Relaxed structures: Sr2AlNbO6

Biaxial strain was applied to Sr2AlNbO6 in the (110) plane. Positive strain is tensile. The atoms and the rest of the lattice relaxed, so that the only stress is the imposed one.

Sr2AlNbO6 (Fm-3m), relaxed in LDA (VASP):
{"group": "Fm-3m", "cell": {"a": 7.704}, "sites": [["Al", "4a", 0, 0, 0], ["Nb", "4b", 0, 0, 0.5], ["O", "24e", 0, 0, 0.2451], ["Sr", "8c", 0.25, 0.25, 0.25]]}

Sr2AlNbO6 (Fm-3m), -1% biaxial strain in the (110) plane, relaxed in r2SCAN (our DFT code):
{"group": "Immm", "cell": {"a": 5.451, "b": 5.54, "c": 7.71}, "sites": [["Al", "2a", 0, 0, 0], ["Nb", "2c", 0, 0, 0.5], ["O", "4i", 0, 0, 0.2447], ["O", "8n", 0.2454, 0.2455, 0], ["Sr", "4j", 0, 0.5, 0.2509]]}

Sr2AlNbO6 (Fm-3m), -1% biaxial strain in the (110) plane, relaxed in PBEsol (our DFT code):
{"group": "Immm", "cell": {"a": 5.436, "b": 5.525, "c": 7.687}, "sites": [["Al", "2a", 0, 0, 0], ["Nb", "2c", 0, 0, 0.5], ["O", "4i", 0, 0, 0.2447], ["O", "8n", 0.2454, 0.2456, 0], ["Sr", "4j", 0, 0.5, 0.2509]]}

Sr2AlNbO6 (Fm-3m), -1% biaxial strain in the (110) plane, relaxed in LDA (VASP):
{"group": "Immm", "cell": {"a": 5.393, "b": 5.483, "c": 7.627}, "sites": [["Al", "2a", 0, 0, 0], ["Nb", "2c", 0, 0, 0.5], ["O", "4i", 0, 0, 0.2443], ["O", "8n", 0.245, 0.2451, 0], ["Sr", "4j", 0, 0.5, 0.251]]}

Sr2AlNbO6 (Fm-3m), -0.5% biaxial strain in the (110) plane, relaxed in r2SCAN (our DFT code):
{"group": "Immm", "cell": {"a": 5.479, "b": 5.523, "c": 7.748}, "sites": [["Al", "2a", 0, 0, 0], ["Nb", "2c", 0, 0, 0.5], ["O", "4i", 0, 0, 0.2451], ["O", "8n", 0.2455, 0.2455, 0], ["Sr", "4j", 0, 0.5, 0.2505]]}

Sr2AlNbO6 (Fm-3m), -0.5% biaxial strain in the (110) plane, relaxed in PBEsol (our DFT code):
{"group": "Immm", "cell": {"a": 5.463, "b": 5.508, "c": 7.726}, "sites": [["Al", "2a", 0, 0, 0], ["Nb", "2c", 0, 0, 0.5], ["O", "4i", 0, 0, 0.2451], ["O", "8n", 0.2455, 0.2456, 0], ["Sr", "4j", 0, 0.5, 0.2505]]}

Sr2AlNbO6 (Fm-3m), -0.5% biaxial strain in the (110) plane, relaxed in LDA (VASP):
{"group": "Immm", "cell": {"a": 5.42, "b": 5.465, "c": 7.665}, "sites": [["Al", "2a", 0, 0, 0], ["Nb", "2c", 0, 0, 0.5], ["O", "4i", 0, 0, 0.2447], ["O", "8n", 0.2451, 0.2451, 0], ["Sr", "4j", 0, 0.5, 0.2505]]}

Sr2AlNbO6 (Fm-3m), +0.5% biaxial strain in the (110) plane, relaxed in r2SCAN (our DFT code):
{"group": "Immm", "cell": {"a": 5.49, "b": 5.534, "c": 7.826}, "sites": [["Al", "2a", 0, 0, 0], ["Nb", "2c", 0, 0, 0.5], ["O", "4i", 0, 0, 0.2459], ["O", "8n", 0.2455, 0.2456, 0], ["Sr", "4j", 0, 0.5, 0.2505]]}

Sr2AlNbO6 (Fm-3m), +0.5% biaxial strain in the (110) plane, relaxed in PBEsol (our DFT code):
{"group": "Immm", "cell": {"a": 5.474, "b": 5.518, "c": 7.804}, "sites": [["Al", "2a", 0, 0, 0], ["Nb", "2c", 0, 0, 0.5], ["O", "4i", 0, 0, 0.246], ["O", "8n", 0.2455, 0.2456, 0], ["Sr", "4j", 0, 0.5, 0.2505]]}

Sr2AlNbO6 (Fm-3m), +0.5% biaxial strain in the (110) plane, relaxed in LDA (VASP):
{"group": "Immm", "cell": {"a": 5.431, "b": 5.475, "c": 7.743}, "sites": [["Al", "2a", 0, 0, 0], ["Nb", "2c", 0, 0, 0.5], ["O", "4i", 0, 0, 0.2455], ["O", "8n", 0.2451, 0.2452, 0], ["Sr", "4j", 0, 0.5, 0.2505]]}

Sr2AlNbO6 (Fm-3m), +1% biaxial strain in the (110) plane, relaxed in r2SCAN (our DFT code):
{"group": "Immm", "cell": {"a": 5.474, "b": 5.562, "c": 7.865}, "sites": [["Al", "2a", 0, 0, 0], ["Nb", "2c", 0, 0, 0.5], ["O", "4i", 0, 0, 0.2464], ["O", "8n", 0.2455, 0.2456, 0], ["Sr", "4j", 0, 0.5, 0.2509]]}

Sr2AlNbO6 (Fm-3m), +1% biaxial strain in the (110) plane, relaxed in PBEsol (our DFT code):
{"group": "Immm", "cell": {"a": 5.457, "b": 5.546, "c": 7.843}, "sites": [["Al", "2a", 0, 0, 0], ["Nb", "2c", 0, 0, 0.5], ["O", "4i", 0, 0, 0.2465], ["O", "8n", 0.2455, 0.2457, 0], ["Sr", "4j", 0, 0.5, 0.251]]}

Sr2AlNbO6 (Fm-3m), +1% biaxial strain in the (110) plane, relaxed in LDA (VASP):
{"group": "Immm", "cell": {"a": 5.414, "b": 5.502, "c": 7.781}, "sites": [["Al", "2a", 0, 0, 0], ["Nb", "2c", 0, 0, 0.5], ["O", "4i", 0, 0, 0.246], ["O", "8n", 0.2451, 0.2452, 0], ["Sr", "4j", 0, 0.5, 0.251]]}

Sr2AlNbO6 (Fm-3m), +1% biaxial strain in the (110) plane, other dimensions held, relaxed in r2SCAN (our DFT code):
{"group": "Immm", "cell": {"a": 5.507, "b": 5.562, "c": 7.865}, "sites": [["Al", "2a", 0, 0, 0], ["Nb", "2c", 0, 0, 0.5], ["O", "4i", 0, 0, 0.2463], ["O", "8n", 0.2457, 0.2458, 0], ["Sr", "4j", 0, 0.5, 0.2506]]}

Sr2AlNbO6 (Fm-3m), +1% biaxial strain in the (110) plane, other dimensions held, relaxed in PBEsol (our DFT code):
{"group": "Immm", "cell": {"a": 5.491, "b": 5.546, "c": 7.843}, "sites": [["Al", "2a", 0, 0, 0], ["Nb", "2c", 0, 0, 0.5], ["O", "4i", 0, 0, 0.2464], ["O", "8n", 0.2458, 0.2459, 0], ["Sr", "4j", 0, 0.5, 0.2506]]}

Sr2AlNbO6 (Fm-3m), +1% biaxial strain in the (110) plane, other dimensions held, relaxed in LDA (VASP):
{"group": "Immm", "cell": {"a": 5.448, "b": 5.502, "c": 7.781}, "sites": [["Al", "2a", 0, 0, 0], ["Nb", "2c", 0, 0, 0.5], ["O", "4i", 0, 0, 0.2459], ["O", "8n", 0.2454, 0.2455, 0], ["Sr", "4j", 0, 0.5, 0.2506]]}
